Relaxed point defects in GdAlMgO4 (Pmc21)

Each is one defect in a periodic cell, named by the atoms that it adds and removes. Nearby atoms may have rearranged, and its site needn't be the most stable one. Unless it was free, the lattice is the bulk crystal's, which may come from another functional.

One interstitial H atom (Al8Gd8HMg8O32, net moment 0.2 μB), relaxed in r2SCAN with the lattice free:
57
Lattice="-6.0108 0 0 0 0.0352 -9.1013 15.0269 -10.6263 0.0406" pbc="T T T"
O 1.505 -4.937 -8.872
O 4.51 -4.907 -8.86
Al 9.008 -9.108 -8.575
Al 12.034 -9.108 -8.575
Al 0.061 -3.859 -8.387
Al 2.949 -3.859 -8.387
O 6.013 -7.276 -8.333
O 9.019 -7.276 -8.333
O -1.5 -2.538 -7.887
O 1.505 -2.5 -7.931
O 10.521 -9.561 -7.291
O 13.526 -9.546 -7.297
H -1.5 -2.655 -6.908
Gd -3.042 -0.82 -6.928
Gd 0.041 -0.82 -6.928
Gd 4.51 -6.358 -6.811
Gd 7.516 -6.381 -6.791
O 3.016 -4.49 -6.587
O 6.004 -4.49 -6.587
O 6.011 -7.577 -5.533
O 9.021 -7.577 -5.533
O -1.5 -1.881 -5.39
Mg 1.505 -3.816 -5.268
O 1.505 -1.805 -5.28
Mg 7.516 -9.04 -5.247
Mg 10.521 -9.028 -5.239
Mg 4.51 -3.901 -5.119
O 9.011 -10.34 -4.714
O 12.031 -10.34 -4.714
O 4.51 -5.711 -4.273
O 7.516 -5.683 -4.299
Al -3.023 -1.489 -4.044
Al 0.022 -1.489 -4.044
Al 6.019 -6.797 -3.808
Al 9.013 -6.797 -3.808
O -0.005 -3.32 -3.76
O 3.015 -3.32 -3.76
O 7.516 -8.121 -3.385
O 10.521 -8.137 -3.378
O -4.506 -0.987 -2.77
O -1.5 -0.998 -2.818
Gd 9.021 -9.668 -2.383
Gd 12.022 -9.668 -2.383
Gd 1.505 -4.262 -2.273
Gd 4.51 -4.286 -2.204
O 3.004 -6.131 -2.023
O 6.017 -6.131 -2.023
O -0.011 -3.037 -0.962
O 3.021 -3.037 -0.962
Mg -1.5 -1.53 -0.783
O 7.516 -8.841 -0.741
O 10.521 -8.849 -0.731
Mg 4.51 -6.821 -0.691
Mg 7.516 -6.817 -0.705
Mg 1.505 -1.562 -0.698
O -2.991 -0.311 -0.141
O -0.01 -0.311 -0.141
